Relaxed structures: I-4 BAsO4(100) on P4/nbm BaAl2Te4(100)

2 cells of BAsO4(100) on 1 of BaAl2Te4(100), with [001] along [001]; the film is strained by −1.3% and −4.0% in the plane and +0.8% along its normal. The learned potential PET-MAD placed the film on the substrate, for up to three pairs of terminations. DFT then relaxed up to 6 Å on each side of the interface, with the rest of the substrate held and the rest of the film rigid, and the same atoms of each slab alone.

The interface (10 Al, 18 As, 18 B, 5 Ba, 72 O and 20 Te atoms), relaxed in r2SCAN+rVV10:
143
Lattice="6.7176 0 0 0 8.5429 0 0 0 56" pbc="T T F"
Te 1.679 2.79 6.866
Te 5.042 5.761 6.865
Al 6.717 4.273 8.226
Al 3.36 4.275 8.253
Ba 6.716 0 8.475
Te 5.037 2.844 9.71
Te 1.68 5.702 9.71
Te 1.693 1.444 11.178
Te 5.026 7.101 11.175
Al 0 0 12.6
Al 3.359 0 12.6
Ba 0 4.271 12.6
Te 5.028 1.436 14.036
Te 1.69 7.107 14.036
Te 1.69 2.836 15.436
Te 5.028 5.707 15.436
Ba 0 0 16.871
Al 0 4.271 16.871
Al 3.359 4.271 16.871
Te 5.028 2.836 18.307
Te 1.69 5.707 18.307
Te 1.69 1.436 19.707
Te 5.028 7.107 19.707
Al 0 0 21.143
Al 3.359 0 21.143
Ba 0 4.271 21.143
Te 5.026 1.429 22.584
Te 1.679 7.129 22.597
Te 5.068 5.716 23.94
Te 1.631 2.742 23.99
Al 3.371 4.232 25.284
Al 6.701 4.248 25.425
Ba 6.604 0.017 25.495
Te 1.761 5.733 26.667
Te 4.955 2.864 26.835
O 6.454 0.601 28.443
O 6.198 5.458 28.992
O 1.444 3.218 29.275
O 1.671 7.43 29.336
As 0.552 0.117 29.743
As 0.52 4.582 29.835
B 2.055 2.466 30.244
B 2.22 6.693 30.342
O 1.692 1.195 30.534
O 1.833 5.445 30.669
O 3.107 3.008 30.979
O 3.207 7.318 31.082
O 6.615 3.73 31.22
O 6.566 7.972 31.154
O 4.935 1.075 31.417
O 4.925 5.331 31.467
B 5.799 0.143 32.153
As 4.025 2.244 32.201
B 5.78 4.384 32.178
As 4.102 6.519 32.288
O 4.97 3.414 32.937
O 5.044 7.723 32.977
O 6.574 0.906 33.155
O 6.502 5.159 33.22
O 3.164 1.516 33.451
O 3.2 5.794 33.502
O 1.591 3.233 33.676
O 1.588 7.494 33.677
As 0.665 0.143 34.428
B 2.381 2.279 34.442
As 0.667 4.413 34.439
B 2.382 6.55 34.453
O 1.587 1.323 35.195
O 1.587 5.595 35.195
O 3.153 3.033 35.439
O 3.153 7.305 35.439
O 6.561 3.674 35.706
O 6.561 7.945 35.706
O 4.954 1.091 35.904
O 4.954 5.362 35.904
B 5.748 0.143 36.679
As 4.027 2.275 36.672
B 5.748 4.415 36.679
As 4.027 6.546 36.672
O 4.946 3.459 37.437
O 4.946 7.731 37.437
O 6.511 0.897 37.681
O 6.511 5.169 37.681
O 3.202 1.538 37.947
O 3.202 5.809 37.947
O 1.595 3.227 38.146
O 1.595 7.498 38.146
As 0.668 0.139 38.913
B 2.389 2.279 38.92
As 0.668 4.41 38.913
B 2.389 6.55 38.92
O 1.587 1.323 39.678
O 1.587 5.595 39.678
O 3.153 3.033 39.922
O 3.153 7.305 39.922
O 6.561 3.674 40.189
O 6.561 7.945 40.189
O 4.954 1.091 40.387
O 4.954 5.362 40.387
B 5.748 0.143 41.161
As 4.027 2.275 41.155
B 5.748 4.415 41.161
As 4.027 6.546 41.155
O 4.946 3.459 41.919
O 4.946 7.731 41.919
O 6.511 0.897 42.163
O 6.511 5.169 42.163
O 3.202 1.538 42.43
O 3.202 5.809 42.43
O 1.595 3.227 42.628
O 1.595 7.498 42.628
As 0.668 0.139 43.396
B 2.389 2.279 43.403
As 0.668 4.41 43.396
B 2.389 6.55 43.403
O 1.595 1.324 44.157
O 1.595 5.595 44.157
O 3.166 3.039 44.397
O 3.166 7.311 44.397
O 6.541 3.661 44.651
O 6.541 7.932 44.651
O 4.988 1.11 44.899
O 4.988 5.382 44.899
As 4.056 2.303 45.619
As 4.056 6.575 45.619
B 5.791 0.151 45.667
B 5.791 4.423 45.667
O 4.95 3.477 46.407
O 4.95 7.749 46.407
O 6.602 0.841 46.646
O 6.602 5.112 46.646
O 3.154 1.528 46.849
O 3.154 5.799 46.849
O 1.75 3.358 47.288
O 1.75 7.629 47.288
B 2.128 2.097 47.586
B 2.128 6.369 47.586
As 0.491 0.061 48.06
As 0.491 4.332 48.06
O 1.541 1.349 48.572
O 1.541 5.62 48.572
O 6.262 3.639 49.142
O 6.262 7.91 49.142

The strained slab of I-4 BAsO4(100) alone (18 As, 18 B and 72 O atoms), relaxed in r2SCAN+rVV10:
108
Lattice="6.7176 0 0 0 8.5429 0 0 0 33.6" pbc="T T F"
O 6.281 0.908 6.589
O 6.277 5.166 6.585
O 1.518 3.178 7.169
O 1.516 7.451 7.168
As 0.493 0.209 7.678
As 0.492 4.477 7.677
B 2.105 2.438 8.158
B 2.103 6.71 8.156
O 1.748 1.174 8.472
O 1.745 5.446 8.47
O 3.134 3.021 8.891
O 3.133 7.291 8.889
O 6.577 3.702 9.088
O 6.576 7.974 9.088
O 4.922 1.07 9.319
O 4.923 5.341 9.318
B 5.765 0.121 10.054
As 4.035 2.243 10.113
B 5.766 4.392 10.054
As 4.035 6.513 10.111
O 4.966 3.434 10.835
O 4.966 7.705 10.834
O 6.512 0.888 11.08
O 6.512 5.159 11.08
O 3.16 1.512 11.348
O 3.16 5.783 11.347
O 1.573 3.218 11.559
O 1.573 7.49 11.559
As 0.65 0.132 12.317
B 2.365 2.268 12.329
As 0.65 4.403 12.317
B 2.366 6.539 12.329
O 1.574 1.31 13.078
O 1.574 5.582 13.078
O 3.14 3.02 13.322
O 3.14 7.292 13.322
O 6.548 3.661 13.589
O 6.548 7.932 13.589
O 4.941 1.078 13.787
O 4.941 5.349 13.787
B 5.735 0.13 14.561
As 4.014 2.261 14.555
B 5.735 4.402 14.561
As 4.014 6.533 14.555
O 4.933 3.446 15.319
O 4.933 7.718 15.319
O 6.498 0.884 15.563
O 6.498 5.156 15.563
O 3.189 1.525 15.83
O 3.189 5.797 15.83
O 1.582 3.214 16.028
O 1.582 7.485 16.028
As 0.655 0.126 16.796
B 2.376 2.266 16.803
As 0.655 4.397 16.796
B 2.376 6.537 16.803
O 1.574 1.31 17.561
O 1.574 5.582 17.561
O 3.14 3.02 17.805
O 3.14 7.292 17.805
O 6.548 3.661 18.072
O 6.548 7.932 18.072
O 4.941 1.078 18.27
O 4.941 5.349 18.27
B 5.735 0.13 19.044
As 4.014 2.261 19.037
B 5.735 4.402 19.044
As 4.014 6.533 19.037
O 4.933 3.446 19.802
O 4.933 7.718 19.802
O 6.498 0.884 20.046
O 6.498 5.156 20.046
O 3.189 1.525 20.313
O 3.189 5.797 20.313
O 1.582 3.214 20.511
O 1.582 7.485 20.511
As 0.655 0.126 21.279
B 2.376 2.266 21.285
As 0.655 4.397 21.279
B 2.376 6.537 21.285
O 1.582 1.311 22.04
O 1.582 5.582 22.04
O 3.153 3.026 22.279
O 3.153 7.298 22.279
O 6.528 3.648 22.534
O 6.528 7.919 22.534
O 4.974 1.097 22.781
O 4.974 5.369 22.781
B 5.778 0.138 23.55
As 4.042 2.29 23.501
B 5.778 4.41 23.55
As 4.042 6.562 23.501
O 4.937 3.464 24.29
O 4.937 7.736 24.29
O 6.589 0.828 24.529
O 6.589 5.099 24.529
O 3.141 1.515 24.732
O 3.141 5.786 24.732
O 1.736 3.345 25.17
O 1.736 7.616 25.17
B 2.115 2.084 25.469
B 2.115 6.356 25.469
As 0.478 0.048 25.943
As 0.478 4.319 25.943
O 1.528 1.336 26.454
O 1.528 5.607 26.454
O 6.249 3.626 27.025
O 6.249 7.897 27.025
